Relaxed point defects in In3GeCdN5 (P21)

Each is one defect in a periodic cell, named by the atoms that it adds and removes. Nearby atoms may have rearranged, and its site needn't be the most stable one. Unless it was free, the lattice is the bulk crystal's, which may come from another functional.

N in place of one In atom (Cd8Ge8In23N41, charge +1, atomic moments summing to 0.7 μB), loosely relaxed in r2SCAN:
80
Lattice="7.0125 -5.6111 -0.0002 7.0125 5.6111 -0.0002 -1.7525 0 14.8222" pbc="T T T"
In 7.041 -2.857 1.025
In 3.481 -2.846 1.025
N 10.719 -0.687 1.039
In 3.495 2.768 1
In 7.024 2.775 1.014
N 6.802 4.929 1.022
N 3.729 -0.69 1.053
N 6.795 -0.699 1.051
N 5.258 -3.757 1.789
N 5.258 1.85 1.784
Ge 5.265 -0.017 1.91
Ge 12.272 -0.018 1.855
Cd 1.757 -0.028 1.962
Cd 8.755 -0.032 1.982
N 8.791 -3.354 2.209
N 8.746 2.251 2.205
N 12.28 -0.57 3.661
Cd 5.258 -2.762 3.827
N 5.271 -0.491 3.757
Cd 5.258 2.771 3.839
Ge 8.8 -2.775 3.996
Ge 8.742 2.835 3.987
N 1.728 -0.901 4.089
N 8.796 -0.901 4.121
In -0.034 0.056 4.75
In 10.572 0.066 4.738
N 7.216 -3.428 4.794
N 10.315 2.189 4.808
In 3.491 0.035 4.864
In 7.036 0.026 4.907
N 3.322 2.218 4.923
N 7.202 2.207 4.894
In 7.081 -2.853 6.84
In 3.445 -2.856 6.864
N 3.488 -0.697 6.898
N 11.072 -0.359 6.906
In 6.942 2.91 6.919
N 7.053 -0.694 6.98
In 3.604 2.92 6.964
N 6.521 5.244 6.953
N 12.293 0.234 7.321
N 5.278 -3.997 7.631
N 8.806 -3.406 7.948
N 5.291 2.118 7.948
In 5.242 -0.02 7.996
In 8.868 0.049 8.013
In 1.75 0.056 7.994
N 8.699 2.202 7.954
In 5.244 -3.108 9.944
N 5.039 -0.887 9.947
In 8.815 -2.876 10.049
N 1.93 -0.71 9.982
N 8.976 -0.723 9.99
In 5.247 2.842 10.019
N 5.052 4.933 10.028
In 8.759 2.749 10.051
Ge 3.52 -0.116 10.835
N 3.556 1.754 10.775
N 10.49 1.781 10.809
Cd 6.971 -0.125 10.94
Ge 10.544 -0.1 10.875
Cd -0.039 -0.11 10.955
N 7.026 -3.426 11.098
N 6.995 2.16 11.124
N 3.499 -0.638 12.642
N 10.477 -0.637 12.686
Cd 3.509 -2.899 12.873
Ge 7.001 -2.871 12.917
Cd 3.514 2.7 12.852
Ge 7.006 2.729 12.934
N 6.994 -1.003 13.032
N 0.003 -1.014 13.056
N 5.482 -3.534 13.803
In 1.762 -0.069 13.796
In 5.234 -0.074 13.802
In 8.75 -0.062 13.801
In 12.249 -0.079 13.775
N 1.526 2.084 13.786
N 5.477 2.074 13.812
N 8.54 2.088 13.812

N in place of one In atom (Cd8Ge8In23N41, charge -1, atomic moments summing to 0.7 μB), loosely relaxed in r2SCAN:
80
Lattice="7.0125 -5.6111 -0.0002 7.0125 5.6111 -0.0002 -1.7525 0 14.8222" pbc="T T T"
In 3.478 -2.824 1.03
In 7.041 -2.838 1.032
N 3.731 -0.671 1.046
N 6.793 -0.681 1.042
N 10.717 -0.667 1.034
In 3.499 2.789 1.004
In 7.022 2.794 1.008
N 6.799 4.946 1.008
N 5.256 -3.74 1.781
N 5.261 1.866 1.781
Ge 5.266 -0.003 1.912
Ge 12.273 -0.004 1.855
Cd 1.75 -0.013 1.969
Cd 8.755 -0.017 1.995
N 8.796 -3.344 2.193
N 8.739 2.26 2.186
N 12.289 -0.558 3.646
N 5.274 -0.486 3.746
Cd 5.267 -2.768 3.853
Cd 5.261 2.786 3.859
Ge 8.802 -2.777 3.991
Ge 8.742 2.836 3.978
N 1.735 -0.902 4.057
N 8.799 -0.901 4.096
N 7.227 -3.439 4.776
In -0.033 0.029 4.804
In 10.582 0.052 4.768
N 10.311 2.185 4.781
In 3.487 0.029 4.871
In 7.045 0.021 4.917
N 3.325 2.216 4.914
N 7.205 2.205 4.889
In 7.032 -2.866 6.835
In 3.498 -2.872 6.852
N 3.472 -0.702 6.896
N 11.094 -0.385 6.897
In 6.962 2.905 6.934
N 7.068 -0.7 6.976
In 3.583 2.924 6.975
N 6.532 5.206 6.974
N 12.297 0.167 7.403
N 5.284 -4.048 7.653
N 8.775 -3.428 7.938
N 5.29 2.101 7.942
N 8.734 2.174 7.94
In 1.704 0.026 7.964
In 5.244 -0.045 7.979
In 8.919 0.009 7.983
In 5.25 -3.131 9.889
In 8.796 -2.875 10.023
N 5.034 -0.881 9.959
N 1.929 -0.718 9.984
N 8.973 -0.718 10.005
In 8.771 2.733 10.024
In 5.243 2.819 10.003
N 5.046 4.898 10.12
Ge 3.514 -0.116 10.83
N 3.538 1.757 10.779
N 10.498 1.78 10.827
Cd -0.03 -0.103 10.946
Cd 6.967 -0.126 10.92
Ge 10.531 -0.101 10.9
N 7.021 -3.423 11.112
N 7.002 2.166 11.125
N 3.494 -0.624 12.649
N 10.463 -0.625 12.717
Cd 3.506 2.717 12.838
Cd 3.51 -2.884 12.862
Ge 6.999 -2.862 12.916
Ge 7.006 2.744 12.926
N 6.989 -0.991 13.035
N 0.001 -1 13.066
N 5.482 -3.517 13.811
In 1.76 -0.054 13.796
In 5.23 -0.057 13.796
In 12.246 -0.06 13.769
In 8.737 -0.04 13.806
N 1.524 2.099 13.795
N 5.474 2.091 13.805
N 8.536 2.108 13.816

Cd in place of one N atom (Cd9Ge8In24N39, charge +1), loosely relaxed in r2SCAN:
80
Lattice="7.0125 -5.6111 -0.0002 7.0125 5.6111 -0.0002 -1.7525 0 14.8222" pbc="T T T"
In 3.514 -2.851 1.006
In 7.042 -2.846 1.015
N 3.709 -0.708 0.971
N 6.79 -0.701 1.001
N 10.763 -0.682 0.983
In 3.507 2.79 0.969
In 7.046 2.779 1.028
N 6.816 4.927 1.049
N 5.261 1.844 1.721
N 5.273 -3.774 1.783
Ge 5.235 -0.026 1.803
Cd 8.782 -0.057 1.864
Cd 1.797 -0.049 1.94
Ge 12.273 -0.031 1.872
N 8.808 -3.405 2.12
N 8.788 2.199 2.157
N 5.217 -0.542 3.594
N 12.222 -0.637 3.672
Cd 5.305 -2.817 3.843
Cd 5.233 2.698 3.807
Ge 8.798 -2.862 3.906
N 8.797 -0.991 3.918
Ge 8.832 2.753 3.94
N 1.848 -0.999 4.021
In 0.021 -0.194 4.626
In 7.055 -0.005 4.602
N 7.263 -3.655 4.662
In 3.547 -0.008 4.841
In 10.483 -0.044 4.799
N 10.361 2.111 4.82
N 7.244 2.154 4.803
N 3.3 2.145 4.865
Cd 6.045 -1.405 6.619
In 7.234 -3.757 6.786
In 7.055 2.917 6.827
In 3.468 -2.894 6.875
N 3.792 -0.648 6.92
N 0.027 -0.464 6.891
N 10.337 -0.547 6.899
In 3.412 2.907 6.884
N 5.34 -3.452 7.857
N 5.262 2.498 7.925
In 1.992 -0.178 8.042
In 12.129 -0.087 7.975
In 8.525 0.083 8.048
N 1.869 2.001 8.035
N 8.73 2.294 7.985
In 5.317 0.422 8.344
In 5.25 -2.804 9.959
In 8.8 -2.81 10.031
N 8.999 -0.663 10.039
N 12.09 -0.576 10.034
N 1.951 -0.676 10.091
N 5.019 -0.667 10.129
In 8.77 2.789 10.083
In 5.245 2.919 10.109
N 3.528 -3.724 10.806
N 3.534 1.869 10.823
Ge 10.525 0.026 10.888
Cd 0.012 0.04 10.987
Ge 3.486 0.001 10.957
Cd 7.034 -0.044 11.017
N 7.003 -3.315 11.095
N 6.994 2.24 11.135
N 3.487 -0.564 12.723
N 10.533 -0.565 12.667
Cd 3.527 -2.826 12.883
Ge 7.001 -2.812 12.92
Cd 3.51 2.781 12.901
Ge 7.011 2.793 12.944
N -0.02 -0.952 13.024
N 7.012 -0.951 13.07
N 5.485 -3.492 13.792
In 1.728 -0.017 13.79
In 5.248 -0.013 13.804
In 8.787 -0.014 13.778
In 12.262 -0.025 13.818
N 1.525 2.129 13.759
N 5.486 2.132 13.809
N 8.552 2.129 13.781

Cd in place of one N atom (Cd9Ge8In24N39, charge +3), loosely relaxed in r2SCAN:
80
Lattice="7.0125 -5.6111 -0.0002 7.0125 5.6111 -0.0002 -1.7525 0 14.8222" pbc="T T T"
In 6.982 -2.847 1.013
N 3.619 -0.745 0.966
N 10.806 -0.739 0.998
In 3.511 2.724 1.006
In 10.419 2.706 1.033
In 6.992 2.799 1.005
N 6.757 -0.683 1.055
N 6.79 4.938 1.062
Cd 8.874 -0.189 1.74
N 5.213 -3.741 1.803
Ge 5.121 -0.087 1.796
Cd 1.729 0.048 1.915
Ge 12.271 0.007 1.9
N 5.273 1.803 1.86
N 8.748 -3.282 2.188
N 8.65 2.116 2.281
N 5.238 -0.53 3.647
N 12.209 -0.465 3.728
In 7.035 0.629 3.663
Cd 5.251 -2.793 3.868
Cd 5.1 2.935 3.872
Ge 8.726 -2.79 3.984
N 1.81 -0.833 3.983
Ge 8.814 2.933 4.002
N 8.606 -0.878 4.166
In 0.003 -0.067 4.773
In 3.541 0.066 4.83
In 10.445 0.069 4.843
N 7.184 2.389 4.807
N 7.18 -3.444 4.859
N 3.248 2.209 4.872
N 10.312 2.214 4.864
Cd 7.294 -0.896 6.015
N 3.623 -0.636 6.846
In 3.521 -2.782 6.916
N 10.467 -0.658 6.869
N 0.012 -0.493 6.938
In 3.471 2.796 6.936
In 7.044 2.878 6.895
In 7.034 -3.535 6.998
N 5.303 2.172 7.899
N 5.21 -3.543 7.978
In 1.916 -0.099 8.02
In 12.177 -0.109 8.032
In 5.321 0.006 7.969
N 1.804 2.077 8.046
N 8.752 2.226 7.996
In 8.905 0.108 8.134
In 5.248 -2.856 10.04
N 1.978 -0.717 10.045
N 5.083 -0.701 9.983
In 5.261 2.718 10.023
N 5.062 4.867 10.044
In 8.796 -2.869 10.082
N 8.985 -0.713 10.071
In 8.791 2.757 10.102
N 3.526 -3.808 10.842
N 3.534 1.805 10.834
Ge 3.538 -0.054 10.875
Ge 10.55 -0.059 10.917
Cd 0.002 -0.065 10.968
Cd 7.01 -0.089 11.021
N 7.01 -3.403 11.145
N 7.01 2.177 11.142
N 3.525 -0.641 12.657
N 10.538 -0.64 12.687
Cd 3.504 -2.897 12.911
Cd 3.513 2.714 12.889
Ge 6.995 2.737 12.94
Ge 7.009 -2.875 12.959
N -0.023 -1.011 13.031
N 7.012 -1.009 13.096
In 1.749 -0.087 13.725
N 5.481 -3.534 13.828
In 5.24 -0.057 13.795
In 8.797 -0.066 13.763
In 12.269 -0.063 13.809
N 1.536 2.061 13.812
N 5.477 2.083 13.834
N 8.522 2.074 13.819

Cd in place of one N atom (Cd9Ge8In24N39, charge +5), loosely relaxed in r2SCAN:
80
Lattice="7.0125 -5.6111 -0.0002 7.0125 5.6111 -0.0002 -1.7525 0 14.8222" pbc="T T T"
N 6.165 4.821 0.786
In 3.454 -2.775 1.026
N 6.757 -0.657 0.994
N 3.675 -0.551 1.036
In 6.937 2.761 1.049
In 7.018 -2.756 1.053
In 3.323 1.994 1.162
N 5.219 -3.67 1.839
N 5.261 1.809 1.888
Cd 1.623 -0.249 2.04
Ge 5.28 -0.068 1.971
Cd 8.543 0.074 2.093
Ge 12.474 0.187 2.172
N 8.735 2.287 2.16
N 8.576 -3.577 2.255
N 5.254 -0.606 3.749
N 12.276 -0.571 3.793
Cd 5.243 2.74 3.947
Ge 8.723 -2.896 4.029
Cd 5.221 -2.834 4.005
N 8.762 -1.021 3.956
Ge 8.738 2.737 4.024
N 1.69 -1.01 4.054
In 3.466 -0.058 4.833
N 3.277 2.094 4.842
N 7.196 2.056 4.83
N 7.174 -3.504 4.892
In 7.017 -0.096 4.901
In 10.446 -0.065 4.877
N 10.282 2.077 4.853
In 0.042 -0.034 4.993
N 3.509 -0.72 6.847
In 3.483 -2.859 6.914
In 7.037 -2.851 6.948
N 7.029 -0.708 6.95
N 10.542 -0.729 6.88
In 3.485 2.738 6.918
In 7.062 2.73 6.88
N 7.032 4.873 6.984
N 5.262 -3.529 7.929
In 5.229 -0.052 7.881
In 12.271 -0.066 7.92
In 8.815 -0.033 7.929
N 5.299 2.09 7.884
In 1.803 -0.052 7.956
N 1.744 2.086 7.983
N 8.762 2.103 7.996
N 5.028 -0.758 9.933
In 5.381 2.708 9.931
In 5.238 -2.91 9.975
In 8.842 -2.854 9.982
N 1.986 -0.673 10.041
N 9.017 -0.687 10.015
In 8.842 2.796 9.986
N 5.192 4.874 9.982
Cd 6.932 -0.202 10.714
N 3.602 1.85 10.726
Ge 10.656 -0.113 10.763
Ge 3.558 -0.006 10.821
Cd 0.065 0.073 10.93
N 10.515 1.771 10.915
N 7.052 -3.235 11.157
N 7.137 2.151 11.23
N 10.517 -0.575 12.622
N 3.676 -0.449 12.646
In 8.73 0.712 12.603
Cd 3.673 2.654 12.741
Cd 3.734 -2.651 12.854
Ge 7.124 -2.769 12.969
N -0.027 -0.785 13.045
Ge 7.001 2.977 12.958
N 7.327 -0.88 13.329
In 1.876 -0.103 13.713
In 12.229 0.128 13.728
In 5.422 0.052 13.815
N 1.658 2.158 13.838
N 5.556 2.204 13.848
N 8.642 2.47 13.755
N 5.594 -3.39 13.861
Cd 9.342 -1.225 14.563

Cd in place of one N atom (Cd9Ge8In24N39, charge -1), loosely relaxed in r2SCAN:
80
Lattice="7.0125 -5.6111 -0.0002 7.0125 5.6111 -0.0002 -1.7525 0 14.8222" pbc="T T T"
In 3.498 -2.846 1.01
In 7.033 -2.84 1.022
N 3.702 -0.704 0.972
N 6.776 -0.698 0.989
N 10.741 -0.674 0.954
In 3.509 2.802 0.969
In 7.036 2.777 1.038
N 6.804 4.924 1.046
N 5.254 1.837 1.721
N 5.261 -3.78 1.757
Ge 5.23 -0.034 1.817
Cd 8.764 -0.067 1.889
Cd 1.785 -0.048 1.948
Ge 12.25 -0.038 1.853
N 8.809 -3.407 2.09
N 8.778 2.179 2.148
N 12.179 -0.669 3.627
N 5.193 -0.566 3.601
Cd 5.277 -2.834 3.85
Cd 5.229 2.661 3.838
Ge 8.785 -2.875 3.884
N 8.768 -1.006 3.913
Ge 8.813 2.71 3.947
N 1.818 -1.041 3.979
N 7.236 -3.709 4.565
In -0.018 -0.268 4.601
In 6.987 -0.112 4.713
In 10.469 -0.058 4.799
In 3.507 -0.04 4.843
N 3.274 2.118 4.843
N 7.234 2.089 4.803
N 10.353 2.097 4.826
In 7.154 -3.808 6.675
In 7.055 2.843 6.848
In 3.576 -2.795 6.861
N 3.573 -0.634 6.894
N 10.471 -0.579 6.871
N -0.013 -0.515 6.855
In 3.385 2.887 6.869
Cd 6.764 -1.253 7.093
N 5.365 -3.451 7.88
N 5.229 2.426 7.924
In 1.858 -0.18 8.046
In 12.181 -0.082 7.995
N 1.785 2.03 8.001
N 8.804 2.312 7.986
In 8.81 0.148 8.089
In 5.053 0.32 8.167
In 5.261 -2.756 9.946
In 8.785 -2.768 9.987
N 1.931 -0.659 10.114
N 4.987 -0.616 10.109
N 9.04 -0.623 10.105
In 8.792 2.806 10.084
In 5.245 2.868 10.063
N 5.09 5.006 10.056
N 3.558 -3.708 10.824
N 3.501 1.897 10.826
Cd 7.012 -0.02 10.942
Ge 10.571 0.039 10.934
Ge 3.465 0.03 10.962
Cd 0 0.059 10.993
N 7.008 -3.293 11.097
N 7.002 2.26 11.135
N 3.483 -0.538 12.733
N 10.554 -0.538 12.709
Cd 3.532 -2.799 12.887
Ge 7.007 -2.788 12.91
Cd 3.513 2.81 12.886
Ge 7.01 2.809 12.936
N -0.017 -0.937 13.038
N 7.008 -0.924 13.035
N 5.496 -3.468 13.795
In 1.73 0.005 13.798
In 5.254 0.001 13.797
In 8.777 0.006 13.76
In 12.277 -0.001 13.839
N 5.488 2.147 13.81
N 8.55 2.149 13.779
N 1.528 2.151 13.757

Cd in place of one N atom (Cd9Ge8In24N39, charge -3), loosely relaxed in r2SCAN:
80
Lattice="7.0125 -5.6111 -0.0002 7.0125 5.6111 -0.0002 -1.7525 0 14.8222" pbc="T T T"
N 3.7 -0.67 0.949
In 3.508 -2.812 1.011
In 7.031 -2.811 1.025
N 6.779 -0.668 0.971
N 10.739 -0.651 0.97
In 3.497 2.822 0.979
In 7.035 2.798 1.048
N 6.796 4.943 1.048
N 5.249 1.855 1.717
N 5.264 -3.75 1.758
Ge 5.227 -0.019 1.81
Cd 1.778 -0.003 1.944
Cd 8.76 -0.042 1.921
Ge 12.254 -0.008 1.874
N 8.795 -3.368 2.106
N 8.791 2.213 2.136
N 5.204 -0.569 3.576
N 12.191 -0.599 3.652
Cd 5.196 2.747 3.832
Ge 8.735 -2.869 3.924
Cd 5.324 -2.83 3.902
N 8.709 -0.988 3.939
Ge 8.824 2.786 3.93
N 1.829 -0.975 3.951
N 7.239 -3.718 4.64
In 0.001 -0.227 4.707
In 6.944 0.046 4.714
N 7.218 2.233 4.73
In 3.526 -0.022 4.828
In 10.433 -0.049 4.803
N 3.277 2.134 4.81
N 10.34 2.111 4.807
N 3.573 -0.692 6.84
N 10.448 -0.66 6.832
In 7.043 2.753 6.846
In 7.066 -3.567 6.87
In 3.645 -2.826 6.857
N -0.017 -0.581 6.87
In 3.29 2.833 6.865
Cd 6.951 -1.052 7.055
N 5.185 2.486 7.936
N 5.17 -3.78 7.977
In 1.834 -0.328 8.002
In 12.183 -0.306 7.992
In 5.057 0.327 8.043
N 8.832 2.417 8.005
In 8.909 0.237 8.097
N 1.88 1.801 8.059
In 5.25 -2.795 9.866
In 8.789 -2.805 9.923
N 4.978 -0.635 10.022
N 1.925 -0.699 10.13
N 9.077 -0.654 10.087
In 5.244 2.786 10.083
In 8.801 2.773 10.118
N 5.1 4.921 10.116
N 3.571 -3.74 10.859
Cd 7.013 -0.078 10.86
Ge 3.474 0 10.923
Ge 10.587 0.005 10.945
N 3.487 1.868 10.863
Cd 0.001 0.062 10.966
N 7.003 -3.289 11.079
N 7.01 2.209 11.157
N 3.503 -0.551 12.709
N 10.553 -0.541 12.734
Cd 3.546 -2.804 12.885
Ge 7.01 -2.788 12.888
Cd 3.505 2.813 12.885
Ge 7.012 2.803 12.939
N -0.013 -0.941 13.038
N 7.015 -0.921 13.01
N 5.51 -3.462 13.801
In 1.742 0.011 13.764
In 5.264 0.014 13.771
In 8.772 0.017 13.763
In 12.285 0.002 13.841
N 1.523 2.16 13.764
N 5.49 2.156 13.82
N 8.555 2.157 13.788

Cd in place of one N atom (Cd9Ge8In24N39, charge +2, atomic moments summing to 0.6 μB), loosely relaxed in r2SCAN:
80
Lattice="7.0125 -5.6111 -0.0002 7.0125 5.6111 -0.0002 -1.7525 0 14.8222" pbc="T T T"
N 3.619 -0.727 0.942
In 6.982 -2.834 1.019
N 6.754 -0.674 1.036
N 10.787 -0.723 1.005
In 3.501 2.74 1.002
In 10.427 2.726 1.033
In 7 2.799 1.016
N 6.787 4.942 1.063
N 5.216 -3.738 1.798
Cd 8.856 -0.168 1.789
Ge 5.122 -0.069 1.772
N 5.263 1.819 1.837
Cd 1.732 0.049 1.915
Ge 12.265 0.009 1.899
N 8.745 -3.28 2.191
N 8.669 2.126 2.266
N 5.201 -0.54 3.601
N 12.206 -0.469 3.72
In 7.006 0.573 3.765
Cd 5.252 -2.796 3.879
Cd 5.093 2.934 3.865
Ge 8.719 -2.794 3.992
N 1.803 -0.847 3.97
Ge 8.816 2.919 3.991
N 8.606 -0.886 4.172
N 7.18 -3.474 4.849
In -0.001 -0.092 4.783
In 3.531 0.049 4.834
N 7.184 2.382 4.799
In 10.444 0.058 4.863
N 3.247 2.2 4.867
N 10.308 2.204 4.865
Cd 7.244 -0.892 6.108
N 3.56 -0.649 6.845
In 3.518 -2.789 6.92
N 10.534 -0.676 6.867
N 0.01 -0.526 6.936
In 3.474 2.792 6.936
In 7.053 2.844 6.907
In 7.032 -3.521 6.988
In 5.286 -0.016 7.929
N 5.298 2.153 7.908
N 5.211 -3.557 7.983
In 1.883 -0.119 8.024
In 12.199 -0.125 8.037
N 1.804 2.06 8.047
N 8.77 2.202 8.003
In 8.896 0.056 8.089
In 5.25 -2.849 10.031
N 5.082 -0.692 9.971
In 5.269 2.717 10.018
In 8.802 -2.856 10.068
N 1.981 -0.719 10.058
N 9.01 -0.706 10.073
In 8.799 2.748 10.087
N 5.071 4.869 10.059
N 3.536 1.809 10.834
N 3.537 -3.804 10.852
Ge 3.542 -0.051 10.873
Ge 10.558 -0.056 10.928
Cd 0.008 -0.056 10.968
Cd 7.025 -0.084 10.989
N 7.015 -3.39 11.14
N 7.018 2.184 11.143
N 3.533 -0.626 12.658
N 10.547 -0.622 12.705
Cd 3.51 -2.882 12.912
Ge 7.012 -2.857 12.949
Cd 3.519 2.733 12.884
Ge 7.002 2.749 12.937
N -0.019 -0.999 13.035
N 7.019 -0.991 13.083
In 1.755 -0.067 13.715
N 5.491 -3.517 13.831
In 8.798 -0.051 13.77
In 5.252 -0.041 13.788
In 12.277 -0.048 13.819
N 1.536 2.081 13.805
N 5.483 2.099 13.832
N 8.528 2.087 13.819

Cd in place of one N atom (Cd9Ge8In24N39, charge -2, atomic moments summing to 0.6 μB), loosely relaxed in r2SCAN:
80
Lattice="7.0125 -5.6111 -0.0002 7.0125 5.6111 -0.0002 -1.7525 0 14.8222" pbc="T T T"
N 3.689 -0.683 0.948
In 3.505 -2.825 1.009
In 7.026 -2.814 1.025
N 6.777 -0.671 0.978
N 10.747 -0.661 0.969
In 3.491 2.813 0.982
In 7.031 2.79 1.044
N 6.799 4.935 1.053
N 5.244 1.851 1.723
N 5.263 -3.757 1.765
Ge 5.213 -0.022 1.797
Cd 1.775 -0.018 1.946
Cd 8.772 -0.041 1.889
Ge 12.259 -0.015 1.875
N 8.785 -3.382 2.114
N 8.785 2.21 2.143
N 5.188 -0.578 3.566
N 12.198 -0.598 3.659
Cd 5.199 2.747 3.823
Ge 8.756 -2.861 3.918
Cd 5.299 -2.834 3.882
N 8.742 -0.986 3.917
Ge 8.819 2.785 3.934
N 1.821 -0.972 3.964
In 6.962 0.034 4.618
N 7.236 -3.68 4.666
In -0.003 -0.226 4.715
N 7.215 2.209 4.742
In 3.529 -0.028 4.833
In 10.444 -0.041 4.801
N 3.28 2.131 4.825
N 10.338 2.118 4.819
In 7.09 -3.557 6.818
N 10.496 -0.638 6.84
In 3.592 -2.823 6.871
N 3.548 -0.681 6.86
N -0.009 -0.617 6.875
In 7.049 2.747 6.855
In 3.365 2.846 6.865
Cd 6.912 -0.991 6.984
N 5.243 -3.661 7.933
N 5.204 2.4 7.938
In 1.817 -0.241 8.001
In 12.215 -0.212 7.989
N 1.84 1.909 8.03
N 8.821 2.311 8.002
In 8.926 0.147 8.118
In 5.03 0.264 8.108
In 5.255 -2.793 9.9
In 8.785 -2.804 9.965
N 1.925 -0.685 10.1
N 9.061 -0.661 10.118
N 4.985 -0.646 10.07
In 5.243 2.809 10.072
In 8.798 2.782 10.093
N 5.094 4.946 10.08
N 3.566 -3.737 10.838
Cd 7.013 -0.057 10.901
Ge 3.466 0 10.939
Ge 10.588 0.009 10.948
N 3.492 1.868 10.851
Cd -0.001 0.043 10.98
N 7.002 -3.302 11.088
N 7.009 2.222 11.146
N 3.49 -0.558 12.716
N 10.562 -0.548 12.73
Cd 3.536 -2.814 12.884
Ge 7.006 -2.791 12.9
Cd 3.511 2.804 12.891
Ge 7.011 2.799 12.937
N -0.019 -0.945 13.032
N 7.012 -0.926 13.022
N 5.501 -3.464 13.802
In 1.732 0.008 13.769
In 5.257 0.005 13.777
In 8.777 0.005 13.762
In 12.286 0.001 13.848
N 5.488 2.148 13.817
N 8.553 2.147 13.783
N 1.522 2.157 13.765

Cd in place of one Ge atom (Cd9Ge7In24N40, charge -2), relaxed in r2SCAN:
80
Lattice="7.0125 -5.6111 -0.0002 7.0125 5.6111 -0.0002 -1.7525 0 14.8222" pbc="T T T"
In 3.494 -2.844 1.03
In 7.028 -2.842 1.04
N 3.737 -0.693 1.022
N 6.782 -0.691 1.03
In 3.497 2.786 1.01
In 7.027 2.786 1.024
N 10.722 -0.683 1.101
N 6.812 4.929 1.101
N 5.259 -3.766 1.807
N 5.259 1.848 1.785
Cd 1.778 -0.029 1.946
Ge 5.256 -0.022 1.891
Ge 12.274 -0.029 1.924
Cd 8.746 -0.032 1.952
N 8.778 -3.38 2.174
N 8.766 2.228 2.177
N 5.248 -0.551 3.699
N 12.272 -0.554 3.734
Cd 5.247 -2.829 3.877
Cd 5.248 2.781 3.86
Ge 8.767 -2.815 3.963
N 1.766 -0.95 3.998
N 8.75 -0.95 4.009
Ge 8.768 2.796 3.966
N 7.213 -3.472 4.8
In 0.031 -0.017 4.812
In 3.489 -0.014 4.828
In 7.014 -0.013 4.815
In 10.492 -0.02 4.812
N 3.297 2.146 4.836
N 7.211 2.142 4.803
N 10.307 2.138 4.839
N 3.522 -0.689 6.842
N 6.967 -0.659 6.841
N 10.53 -0.64 6.845
N 7.018 4.957 6.844
In 3.472 -2.834 6.913
In 7.047 -2.805 6.858
In 3.471 2.818 6.905
In 7.022 2.811 6.859
N 5.266 2.107 7.832
N 5.289 -3.448 7.878
In 1.77 -0.038 7.912
In 5.239 -0.032 7.926
In 8.744 -0.004 7.902
In 12.284 -0.004 7.918
N 1.732 2.096 7.915
N 8.719 2.159 7.958
N 8.673 -0.794 9.816
N 5.362 4.813 9.827
In 5.292 2.733 9.935
In 8.747 -2.873 9.976
In 5.259 -2.793 9.978
N 1.961 -0.625 9.969
N 5.066 -0.623 9.975
In 8.778 2.817 10.023
N 3.524 -3.529 10.814
Cd 10.523 -0.098 10.812
Ge 3.512 -0.008 10.827
N 3.523 1.864 10.78
Cd 0.018 -0.047 10.989
Cd 7.01 -0.046 10.991
N 6.993 -3.395 11.142
N 7.023 2.216 11.145
N 3.507 -0.546 12.641
Cd 3.516 -2.851 12.87
Ge 7.006 -2.85 12.938
N 10.517 -0.708 12.927
Cd 3.516 2.719 12.865
Ge 7.015 2.761 12.941
N -0.003 -0.981 13.086
N 7.015 -0.982 13.087
N 5.484 -3.499 13.838
In 1.768 -0.048 13.787
In 5.245 -0.049 13.792
In 8.787 -0.042 13.841
In 12.25 -0.043 13.842
N 1.512 2.087 13.819
N 5.505 2.084 13.833
N 8.547 2.116 13.826

Cd in place of one Ge atom (Cd9Ge7In24N40, charge -1, atomic moments summing to 0.8 μB), loosely relaxed in r2SCAN:
80
Lattice="7.0125 -5.6111 -0.0002 7.0125 5.6111 -0.0002 -1.7525 0 14.8222" pbc="T T T"
In 3.494 -2.859 1.028
In 7.028 -2.857 1.04
N 3.737 -0.709 1.024
N 6.784 -0.707 1.029
In 3.494 2.771 1.018
In 7.029 2.771 1.031
N 10.723 -0.697 1.096
N 6.811 4.914 1.096
N 5.259 -3.779 1.801
N 5.258 1.835 1.78
Ge 5.258 -0.035 1.892
Ge 12.274 -0.039 1.923
Cd 1.777 -0.041 1.951
Cd 8.747 -0.043 1.957
N 8.775 -3.39 2.177
N 8.768 2.218 2.177
N 5.25 -0.558 3.701
N 12.272 -0.56 3.735
Cd 5.247 -2.835 3.868
Cd 5.246 2.776 3.852
Ge 8.766 -2.816 3.965
N 1.762 -0.953 4.004
N 8.75 -0.951 4.016
Ge 8.768 2.794 3.964
N 7.212 -3.471 4.806
In 0.029 -0.015 4.811
In 3.489 -0.011 4.816
In 7.014 -0.011 4.813
In 10.493 -0.018 4.811
N 3.297 2.148 4.84
N 7.208 2.143 4.803
N 10.308 2.139 4.838
N 3.52 -0.665 6.844
In 7.02 2.822 6.848
In 3.47 -2.813 6.898
In 7.046 -2.794 6.852
N 0.009 -0.642 6.856
N 6.963 -0.646 6.853
N 10.53 -0.635 6.852
In 3.47 2.826 6.899
N 5.284 -3.439 7.868
In 1.774 -0.012 7.91
In 5.235 -0.008 7.924
In 8.744 0.011 7.888
In 12.283 0.012 7.905
N 1.729 2.131 7.941
N 5.267 2.14 7.857
N 8.72 2.167 7.945
N 8.684 -0.748 9.837
N 5.353 4.862 9.849
In 5.283 -2.784 9.948
In 8.762 -2.854 9.998
N 1.968 -0.628 9.965
N 5.059 -0.626 9.972
In 5.277 2.754 9.95
In 8.754 2.825 9.991
N 3.523 -3.527 10.778
Cd 10.522 -0.09 10.828
Ge 3.513 -0.009 10.834
N 3.524 1.867 10.802
Cd 0.044 -0.035 10.999
Cd 6.986 -0.036 10.998
N 6.999 -3.386 11.13
N 7.016 2.225 11.13
N 3.508 -0.579 12.635
Cd 3.516 -2.869 12.879
Ge 7.006 -2.859 12.937
N 10.52 -0.717 12.912
Cd 3.518 2.705 12.902
Ge 7.015 2.753 12.938
N 0.002 -0.99 13.074
N 7.014 -0.991 13.074
N 5.481 -3.514 13.824
In 1.772 -0.064 13.798
In 5.245 -0.065 13.801
In 8.782 -0.061 13.848
In 12.259 -0.062 13.849
N 1.51 2.072 13.818
N 5.511 2.069 13.832
N 8.551 2.099 13.811
